Relaxed surfaces of CaTeSiO6 (P6322)

Miller indices refer to the conventional cell with roughly a = 4.9 Å, c = 10.3 Å. A slab's termination, or an adsorbate's site, needn't be the most stable one. Unless it was free, the lattice is the bulk crystal's, which may come from another functional.

A (10-12) slab (8 Ca, 48 O, 8 Si and 8 Te atoms), relaxed in r2SCAN:
72
Lattice="4.9097 0 0 0 13.3313 0 0 0 27.0463" pbc="T T F"
O 0.501 0.118 7.51
O 0.999 4.133 7.625
O 1.588 10.833 7.58
O 1.9 6.557 7.67
O 3.965 10.184 8.248
Te 0.085 11.812 8.2
O 3.231 3.55 8.277
Si 2.315 5.156 8.316
Ca 0.218 7.751 8.517
Ca 2.344 1.311 8.632
O 3.282 12.411 8.844
O 3.89 5.742 8.948
Si 2.499 10.8 9.092
Te 4.844 4.094 9.167
O 1.909 9.156 9.459
O 0.535 2.313 9.677
O 1.518 5.013 9.843
O 1.04 11.691 9.813
O 3.368 1.379 10.796
O 4.162 8.077 10.783
O 3.174 10.73 10.75
O 4.202 3.884 10.977
Te 2.542 8.983 11.267
Si 4.842 2.272 11.357
O 1.545 7.378 11.642
O 0.783 0.701 11.654
Ca 2.456 5.157 11.953
Ca 0.004 11.808 11.989
O 1.399 2.974 12.139
O 0.95 9.649 12.124
Si 0.073 8.098 12.377
Te 2.399 1.361 12.456
O 4.309 6.467 12.754
O 3.998 2.31 12.929
O 3.526 9.016 12.913
O 3.076 12.96 12.96
O 1.543 5.367 14.117
O 0.621 8.048 14.086
O 1.071 11.992 14.133
O 1.854 1.21 14.292
Te 4.853 6.316 14.59
Si 2.528 12.91 14.669
O 3.854 4.703 14.907
O 3.405 11.359 14.922
Ca 0.001 2.52 15.094
Ca 2.459 9.2 15.057
O 4 0.299 15.404
O 3.237 6.976 15.392
Si 2.387 5.404 15.689
Te 0.087 12.025 15.78
O 1.747 3.793 16.069
O 0.913 6.298 16.25
O 0.719 10.278 16.296
O 1.707 12.931 16.263
O 3.973 2.664 17.204
O 3.495 9.317 17.233
O 2.99 5.364 17.369
O 4.364 11.852 17.587
Te 2.389 3.583 17.879
Si 0.044 10.208 17.954
O 1.435 1.935 18.099
O 0.827 8.597 18.202
Ca 4.798 6.366 18.415
Ca 2.673 13.257 18.529
Si 4.77 2.52 18.731
O 0.776 4.127 18.77
Te 2.54 9.196 18.846
O 1.51 10.824 18.798
O 4.355 1.12 19.377
O 3.453 3.543 19.421
O 2.955 7.559 19.536
O 4.043 10.175 19.466

A (11-24) slab (12 Ca, 72 O, 12 Si and 12 Te atoms), relaxed in r2SCAN:
108
Lattice="8.5038 0 0 0 14.2066 0 0 0 26.2089" pbc="T T F"
O 8.496 14.205 7.676
O 8.446 6.551 8.069
O 1.711 1.781 8.368
O 6.643 2.004 8.359
O 2.715 8.619 8.433
O 6.076 6.095 8.54
O 6.255 8.763 8.617
O 2.547 5.765 8.674
Ca 0.218 3.384 8.755
Si 1.323 0.327 8.914
Te 7.083 0.309 8.862
Te 1.51 7.345 8.87
Si 7.155 7.456 8.914
O 1.563 12.794 8.914
Ca 7.691 10.538 8.969
O 6.778 12.632 9.095
O 4.317 12.276 9.291
O 0.089 8.515 9.369
O 4.228 4.347 10.05
O 5.649 0.228 10.134
O 2.616 0.311 10.148
O 0.015 0.557 10.079
Ca 4.361 9.117 10.119
Te 5.727 5.533 10.314
Ca 4.137 2.035 10.408
O 1.693 4.134 10.373
O 7.057 4.132 10.371
Si 2.88 5.476 10.404
Te 2.804 12.616 10.381
Si 5.583 12.663 10.458
O 4.207 6.687 10.605
O 7.002 6.989 10.558
O 1.682 6.813 10.673
O 5.9 10.899 10.73
O 2.558 10.764 10.832
O 0.033 10.712 11.104
O 4.285 12.889 11.611
O 6.806 12.861 11.796
O 1.547 12.7 11.853
O 8.453 2.687 11.963
O 5.907 2.53 12.061
Si 7.124 3.87 12.158
O 2.808 5.206 12.184
O 5.911 5.168 12.203
Si 1.399 10.977 12.211
O 2.71 2.398 12.276
Te 1.452 3.845 12.267
Ca 8.487 7.424 12.283
Te 7.076 11.02 12.298
Ca 0.078 0.262 12.389
O 8.471 5.042 12.465
O 1.475 9.212 12.561
O 6.875 9.155 12.707
O 4.328 8.907 12.772
O 0.076 11.339 13.437
O 2.623 11.091 13.502
O 5.727 11.034 13.648
O 4.219 0.997 13.744
Ca 4.33 5.777 13.82
Te 5.704 2.194 13.942
O 6.962 3.641 13.933
Te 2.824 9.225 13.911
Ca 4.235 12.822 13.926
O 7.059 0.834 14.025
O 1.66 0.871 14.005
Si 5.651 9.269 13.998
Si 2.872 2.169 14.051
O 1.655 3.51 14.148
O 4.201 3.352 14.246
O 2.555 7.385 14.412
O 5.799 7.546 14.356
O 0.033 7.357 14.598
O 4.285 9.533 15.105
O 6.809 9.482 15.377
O 1.648 9.347 15.478
O 5.934 13.433 15.536
O 8.459 13.559 15.603
O 2.75 13.256 15.651
Si 7.132 0.563 15.805
O 2.805 1.907 15.838
O 5.945 1.905 15.836
Ca 8.389 4.004 15.801
Si 1.331 7.582 15.751
Te 7.056 7.63 15.828
Te 1.475 0.506 15.895
O 4.267 5.482 16.13
O 6.868 5.728 16.061
O 1.397 5.811 16.075
Ca 0.109 11.129 16.09
O 8.48 1.692 16.159
O 4.341 11.731 16.84
O 0.065 7.969 16.918
O 2.526 7.614 17.114
Ca 3.44 9.708 17.24
Te 2.831 5.73 17.347
Si 5.575 5.712 17.294
O 5.815 7.452 17.295
Si 2.903 12.789 17.295
Te 5.762 12.901 17.339
O 6.799 0.274 17.535
Ca 4.47 2.655 17.454
O 2.003 11.483 17.592
O 1.824 14.151 17.669
O 2.391 4.035 17.85
O 5.963 4.258 17.841
O 6.967 11.626 17.775
O 4.194 13.694 18.14
O 4.244 6.041 18.533

A (0001) slab (4 Ca, 24 O, 4 Si and 4 Te atoms), relaxed in r2SCAN:
36
Lattice="4.9097 0 0 0 8.5038 0 0 0 25.2868" pbc="T T F"
Ca 0.031 8.495 7.988
O 1.929 0.051 8.993
O 3.9 1.57 9.01
O 1.56 2.518 8.97
O 4.311 4.36 9.042
O 1.424 5.892 9.024
O 4.034 6.866 9.061
Te 0.016 2.88 10.021
Si 2.443 1.444 10.059
Si 0.009 5.646 10.056
Te 2.438 7.044 10.124
O 3.061 0.085 11.089
O 0.974 1.549 11.079
O 3.311 2.622 11.067
O 0.656 4.339 11.107
O 3.452 5.783 11.125
O 0.819 6.893 11.133
Ca 2.455 4.204 12.636
Ca 0 0.048 12.65
O 0.856 1.63 14.22
O 3.429 2.703 14.208
O 0.606 4.167 14.198
O 3.274 5.862 14.154
O 0.997 6.973 14.161
O 3.111 8.417 14.18
Si 4.898 2.808 15.228
Te 4.893 5.711 15.163
Si 2.464 7.11 15.231
Te 2.471 1.372 15.266
O 1.579 5.89 16.226
O 1.856 8.396 16.244
O 4.014 1.734 16.317
O 1.445 2.682 16.277
O 4.384 4.201 16.294
O 3.879 6.864 16.263
Ca 2.486 4.261 17.299

A (10-13) slab (8 Ca, 48 O, 8 Si and 8 Te atoms), relaxed in r2SCAN with the first 28 atoms held:
72
Lattice="4.9097 0 0 2.4548 16.3743 0 0 0 25.2965" pbc="T T F"
Ca 2.455 9.75 10.623
O 3.071 15.383 10.71
O 6.375 11.92 10.845
Te 2.455 13.567 10.845
O 4.061 6.748 11.07
O 0.99 2.972 11.458
Si 4.91 12.463 11.734
O 4.293 10.775 11.767
O 5.758 14.047 11.785
Ca 4.91 16.281 11.956
O 3.303 2.14 12.127
O 1.838 5.412 12.145
Si 2.455 3.724 12.178
O 3.445 13.215 12.454
O 1.606 9.439 12.842
Te 4.91 2.62 13.067
O 3.92 4.267 13.067
O 0.616 0.804 13.202
Ca 4.91 6.437 13.289
O 5.526 12.07 13.376
O 3.92 8.608 13.511
Te 4.91 10.255 13.511
O 1.606 3.435 13.736
O 5.9 16.034 14.124
O 1.838 7.463 14.433
Si 2.455 9.151 14.4
O 3.303 10.734 14.451
Ca 2.455 12.968 14.622
O 4.028 10.826 7.292
O 6.497 16.069 7.534
Te 5.019 9.302 7.798
O 2.916 2.269 7.94
O 5.583 7.433 7.88
O 3.94 15.293 8.114
Te 2.516 0.532 8.305
Ca 5.282 12.475 8.307
O 6.354 10.331 8.563
O 3.461 6.23 8.796
Si 2.479 15.766 9.032
O 0.824 0.994 9.12
O 6.81 14.043 9.063
Ca 4.838 3.233 9.378
O 0.842 5.417 9.449
O 4.179 8.727 9.4
Si 4.878 6.989 9.478
O 3.474 0.11 9.864
O 4.056 12.715 10.173
Te 2.451 5.936 10.38
O 1.427 7.58 10.369
O 3.058 4.103 10.533
O 4.297 2.115 14.805
O 3.316 15.22 14.825
Si 4.903 0.408 14.886
O 5.882 9.957 15.127
O 3.999 6.174 15.358
O 5.535 13.824 15.677
O 1.468 0.973 15.774
Te 4.928 15.699 15.781
Ca 2.591 3.155 16.003
O 1.452 5.245 16.032
O 3.003 8.779 16.068
Te 2.407 6.925 16.205
O 4.045 0.154 16.411
O 3.428 12.461 16.571
Si 4.822 5.744 16.801
Ca 4.426 10.442 16.971
Si 4.709 13.3 17.079
O 4.395 4.22 17.162
O 5.715 7.219 17.197
O 4.381 14.904 17.472
O 3.464 6.468 17.703
O 5.515 12.214 17.918
